Relaxed surfaces of GaAgCdTe3 (Cc)

Miller indices refer to the conventional cell with roughly a = 7.8 Å, b = 13.4 Å, c = 7.8 Å, beta = 109.5°. A slab's termination, or an adsorbate's site, needn't be the most stable one. Unless it was free, the lattice is the bulk crystal's, which may come from another functional.

A (010) slab (4 Ag, 4 Cd, 4 Ga and 12 Te atoms), relaxed in r2SCAN+rVV10 with the first 8 atoms held:
24
Lattice="7.6686 0 0 -2.3407 7.2834 0 0 0 25.9078" pbc="T T F"
Te -1.044 6.257 11.74
Te 3.982 2.801 11.84
Ga 6.441 3.575 11.819
Ag 3.879 0.05 11.918
Te 0.038 2.832 13.99
Cd 0.067 0.028 14.088
Cd 2.731 3.669 14.177
Te 2.702 6.474 14.276
Te 3.774 2.78 6.735
Te -1.258 6.527 7.428
Cd 3.602 0.4 8.031
Cd 5.959 3.8 7.987
Ag 2.983 3.425 9.29
Ga 5.235 7.208 9.644
Te 2.836 6.24 9.739
Te 0.159 2.617 9.751
Te -0.996 6.3 16.347
Ga 1.416 7.22 16.449
Te 4 2.634 16.531
Ag -0.844 3.463 16.596
Ag 7.368 0.454 17.947
Ga 2.193 3.83 18.023
Te 2.659 6.34 18.587
Te 0.149 2.854 19.098

A (010) slab (4 Ag, 4 Cd, 4 Ga and 12 Te atoms), relaxed in r2SCAN+rVV10:
24
Lattice="7.6686 0 0 -2.3407 7.2834 0 0 0 25.9739" pbc="T T F"
Te 2.734 6.262 6.979
Te 0.16 2.823 7.11
Ga 2.363 3.886 7.839
Ag 7.313 0.241 7.953
Cd 1.727 7.193 9.423
Te 3.929 2.735 9.515
Cd -1.052 3.603 9.521
Te -0.997 6.407 9.788
Te 2.9 6.409 11.848
Te 0.182 2.561 11.918
Ag 2.758 3.659 11.874
Ga -2.295 7.149 11.944
Ga -1.125 3.507 14.03
Ag 3.929 0.017 14.1
Te 4.07 2.768 14.125
Te -0.988 6.202 14.056
Te 0.173 2.766 16.186
Te 2.759 6.376 16.459
Cd -2.222 7.245 16.453
Cd 2.898 3.551 16.551
Ag 6.143 3.882 18.021
Ga 3.534 0.245 18.135
Te -1.01 6.464 18.863
Te 3.904 2.62 18.994

A (101) slab (10 Ag, 10 Cd, 10 Ga and 30 Te atoms), relaxed in r2SCAN+rVV10 with the first 12 atoms held:
60
Lattice="12.3788 0 0 0 13.5792 0 0 0 23.6069" pbc="T T F"
Te 4.526 1.003 11.732
Te 10.716 5.787 11.732
Ga 12.374 7.871 11.712
Ga 6.185 12.498 11.712
Te 10.807 1.102 11.895
Cd 6.14 3.35 11.861
Cd 12.33 3.439 11.861
Te 4.617 5.688 11.895
Ag 6.171 7.97 11.866
Te 10.914 10.041 11.856
Te 4.724 10.327 11.856
Ag 12.36 12.399 11.866
Te 10.753 1.021 6.911
Te 4.564 5.769 6.911
Te 4.556 9.928 7.066
Te 10.745 10.441 7.066
Te 4.381 1.113 7.255
Te 10.57 5.676 7.255
Ga 5.716 7.808 7.873
Ag 11.772 8.077 7.934
Ag 5.583 12.292 7.934
Ga 11.905 12.561 7.873
Cd 11.877 3.312 7.953
Cd 5.688 3.477 7.953
Ga 3.049 1.127 9.449
Ag 9.543 1.09 9.424
Ag 3.354 5.699 9.424
Ga 9.238 5.663 9.449
Cd 3.16 10.118 9.512
Cd 9.35 10.25 9.512
Te 1.702 3.38 9.619
Te 7.891 3.41 9.619
Te 1.519 7.842 9.616
Te 7.698 7.849 9.554
Te 1.509 12.52 9.554
Te 7.709 12.526 9.616
Ga 9.191 1.122 13.936
Ga 3.001 5.668 13.936
Te 1.402 7.797 13.959
Te 7.591 12.572 13.959
Te 1.704 3.396 14.073
Te 7.893 3.394 14.073
Te 7.824 7.792 14.112
Te 1.635 12.577 14.112
Cd 3.045 10.157 14.189
Cd 9.235 10.212 14.189
Ag 3.547 1.14 14.433
Ag 9.737 5.649 14.433
Ga 5.735 7.993 15.525
Ga 11.924 12.376 15.525
Cd 5.694 3.201 15.772
Cd 11.884 3.588 15.772
Ag 11.688 7.759 15.778
Ag 5.498 12.61 15.778
Te 10.614 0.979 16.164
Te 4.425 5.81 16.164
Te 4.627 10.05 16.503
Te 10.817 10.318 16.503
Te 4.438 1.182 17.011
Te 10.627 5.608 17.011

A (110) slab (8 Ag, 8 Cd, 8 Ga and 24 Te atoms), relaxed in r2SCAN+rVV10 with the first 18 atoms held:
48
Lattice="7.7975 0 0 -2.302 15.1265 0 0 0 27.2608" pbc="T T F"
Ga 0.394 3.976 11.369
Ga -0.757 11.539 11.369
Te 0.236 1.425 12.208
Te -0.915 8.988 12.208
Cd 2.884 0.433 12.573
Cd 1.733 7.996 12.573
Te 1.662 5.276 13.258
Te 0.511 12.839 13.258
Ag 4.286 4.488 13.63
Ag 3.135 12.051 13.63
Te 4.304 1.873 14.495
Te 3.153 9.436 14.495
Ag 6.918 1.019 14.748
Ag 5.767 8.582 14.748
Te 5.648 5.947 15.539
Te 4.497 13.51 15.539
Cd 0.501 5.126 15.83
Cd -0.65 12.689 15.83
Te 6.604 7.618 7.758
Te 5.347 14.785 7.847
Ag 1.049 1.918 8.354
Ag 1.208 7.249 8.787
Ag 0.049 14.38 8.919
Te 0.342 11.633 9.034
Te 1.676 4.357 9.113
Te 4.325 0.718 10.132
Ga 5.874 7.626 10.126
Cd 2.781 10.986 10.07
Cd 4.068 3.479 10.16
Te 3.262 8.26 10.199
Ga 4.573 15.068 10.272
Te 5.84 5.151 11.382
Te 4.605 12.609 11.375
Te 0.628 2.41 16.604
Te -0.487 10.001 16.586
Ga 3.162 1.726 16.801
Ga 2.002 9.11 16.795
Te 0.978 14.26 17.522
Te 1.926 6.655 17.773
Ga 4.475 5.785 17.853
Ga 3.452 13.113 17.874
Cd 6.544 1.707 18.51
Cd 5.507 9.142 18.515
Te 4.182 3.191 18.709
Te 3.092 10.634 18.713
Ag -1.11 14.222 19.099
Te 5.714 6.801 19.841
Te 4.244 14.465 19.989

A (111) slab (6 Ag, 6 Cd, 6 Ga and 18 Te atoms), relaxed in r2SCAN+rVV10 with the first 14 atoms held:
36
Lattice="7.7975 0 0 2.8755 11.3582 0 0 0 27.0601" pbc="T T F"
Te 6.882 8.137 11.296
Te 1.621 2.391 11.482
Cd 4.272 1.88 12.187
Cd 9.531 7.525 12.159
Te 5.711 4.263 12.805
Te 3.153 9.8 12.928
Ga 8.192 3.53 13.443
Ag 5.767 9.24 13.62
Te 1.662 5.671 14.264
Te 4.372 0.1 14.354
Ga 9.759 10.955 14.902
Ag 4.286 5.232 15.017
Te 8.033 1.902 15.578
Te 5.648 7.515 15.764
Te 8.298 8.558 7.167
Te 4.746 10.762 8.266
Te 6.841 5.053 8.378
Cd 2.87 8.798 8.496
Cd 6.063 2.585 8.994
Ga 6.938 9.622 9.01
Ag 1.288 4.494 9.804
Te 3.237 6.414 9.992
Te 5.513 0.278 10.19
Ga 5.729 5.878 10.632
Ag 3.402 11.276 10.604
Cd 2.851 1.085 16.543
Cd 8.219 6.843 16.557
Te 9.836 9.244 16.927
Te 4.265 3.456 17.211
Ag 6.99 3.668 17.438
Ga 4.559 8.637 17.856
Ag 7.773 10.204 18.244
Ga 3.042 5.225 18.591
Te 5.33 10.922 18.857
Te 8.325 5.42 18.972
Te 4.414 6.978 19.823
